Relaxed structures: Ca3Mg2Cu2As4

In Ca3Mg2Cu2As4, every Ca atom was replaced by Cd or Ba. Each began in the structure of Ca3Mg2Cu2As4, and the atoms and the lattice relaxed within its symmetry.

Ca3Mg2Cu2As4 (P-3m1), relaxed in PBEsol (VASP):
{"group": "P-3m1", "cell": {"a": 4.218, "c": 14.89}, "sites": [["As", "2d", "1/3", "2/3", 0.1296], ["As", "2d", "1/3", "2/3", 0.622], ["Ca", "1a", 0, 0, 0], ["Ca", "2c", 0, 0, 0.2596], ["Cu", "2d", "1/3", "2/3", 0.8689], ["Mg", "2d", "1/3", "2/3", 0.4367]]}

Ca3Mg2Cu2As4 (P-3m1), relaxed in optB88-vdW (Quantum ESPRESSO):
{"group": "P-3m1", "cell": {"a": 4.257, "c": 14.992}, "sites": [["As", "2d", "1/3", "2/3", 0.1299], ["As", "2d", "1/3", "2/3", 0.621], ["Ca", "1a", 0, 0, 0], ["Ca", "2c", 0, 0, 0.2599], ["Cu", "2d", "1/3", "2/3", 0.8692], ["Mg", "2d", "1/3", "2/3", 0.4365]]}

Ca3Mg2Cu2As4 (P-3m1), relaxed in vdW-DF-C09 (SIESTA):
{"group": "P-3m1", "cell": {"a": 4.244, "c": 14.793}, "sites": [["As", "2d", "1/3", "2/3", 0.1288], ["As", "2d", "1/3", "2/3", 0.6236], ["Ca", "1a", 0, 0, 0], ["Ca", "2c", 0, 0, 0.2583], ["Cu", "2d", "1/3", "2/3", 0.8695], ["Mg", "2d", "1/3", "2/3", 0.4361]]}

Cd3Mg2Cu2As4 (P-3m1), unstable to distortion according to a learned potential, relaxed in PBEsol (VASP):
{"group": "P-3m1", "cell": {"a": 4.168, "c": 14.3}, "sites": [["As", "2d", "1/3", "2/3", 0.1231], ["As", "2d", "1/3", "2/3", 0.6299], ["Cd", "1a", 0, 0, 0], ["Cd", "2c", 0, 0, 0.2568], ["Cu", "2d", "1/3", "2/3", 0.8451], ["Mg", "2d", "1/3", "2/3", 0.4331]]}

Ba3Mg2Cu2As4 (P-3m1), relaxed in optB88-vdW (Quantum ESPRESSO):
{"group": "P-3m1", "cell": {"a": 4.428, "c": 16.903}, "sites": [["As", "2d", "1/3", "2/3", 0.1345], ["As", "2d", "1/3", "2/3", 0.6048], ["Ba", "1a", 0, 0, 0], ["Ba", "2c", 0, 0, 0.2689], ["Cu", "2d", "1/3", "2/3", 0.8653], ["Mg", "2d", "1/3", "2/3", 0.4433]]}

Ba3Mg2Cu2As4 (P-3m1), relaxed in vdW-DF-C09 (SIESTA):
{"group": "P-3m1", "cell": {"a": 4.407, "c": 16.638}, "sites": [["As", "2d", "1/3", "2/3", 0.1335], ["As", "2d", "1/3", "2/3", 0.6074], ["Ba", "1a", 0, 0, 0], ["Ba", "2c", 0, 0, 0.267], ["Cu", "2d", "1/3", "2/3", 0.8661], ["Mg", "2d", "1/3", "2/3", 0.4425]]}
